Relaxed surfaces of GaTa3Ir4 (P2/m)

Miller indices refer to the conventional cell with roughly a = 4.8 Å, b = 2.8 Å, c = 18.3 Å, beta = 92.6°. A slab's termination, or an adsorbate's site, needn't be the most stable one. Unless it was free, the lattice is the bulk crystal's, which may come from another functional.

A (001) slab (2 Ga, 8 Ir and 6 Ta atoms), relaxed in RPBE:
16
Lattice="2.9068 0 0 0 4.8006 0 0 0 31.1541" pbc="T T F"
Ga 0 0.603 7.418
Ir 1.453 3.034 7.511
Ta 0 2.783 9.664
Ir 1.453 0.405 9.85
Ir 1.453 2.277 12.027
Ta 0 4.688 12.134
Ta 0 1.569 14.444
Ir 1.453 3.95 14.398
Ta 0 3.171 16.71
Ir 1.453 0.79 16.757
Ta 0 0.052 19.02
Ir 1.453 2.463 19.127
Ir 1.453 4.335 21.304
Ta 0 1.957 21.491
Ir 1.453 1.706 23.644
Ga 0 4.137 23.736

A (001) slab with H added as an adsorbate (4 Ga, 1 H, 16 Ir and 12 Ta atoms), relaxed in RPBE with the first 24 atoms held:
33
Lattice="2.9068 4.8006 0 -2.9068 4.8006 0 0 0 31.1541" pbc="T T F"
Ga 0 0.603 6.168
Ga 0 5.403 6.168
Ir -1.453 3.034 6.261
Ir 1.453 3.034 6.261
Ta 0 2.783 8.414
Ta 0 7.583 8.414
Ir -1.453 5.206 8.6
Ir 1.453 5.206 8.6
Ir -1.453 7.078 10.777
Ir 1.453 7.078 10.777
Ta 0 4.688 10.884
Ta 0 9.488 10.884
Ir -1.453 3.95 13.148
Ir 1.453 3.95 13.148
Ta 0 1.569 13.194
Ta 0 6.37 13.194
Ta 0 3.171 15.46
Ir -1.453 5.591 15.507
Ir 1.453 5.591 15.507
Ta 0 7.971 15.46
Ta 0 0.052 17.77
Ta 0 4.853 17.77
Ir -1.453 2.463 17.877
Ir 1.453 2.463 17.877
Ir 1.453 4.398 20.04
Ir -1.453 4.328 20.107
Ta 0.011 1.985 20.226
Ta -0.011 6.786 20.226
Ga 0.023 4.043 22.446
Ir 1.453 6.195 22.443
Ir -1.453 6.524 22.382
Ga -0.023 8.844 22.446
H 1.453 6.797 23.949
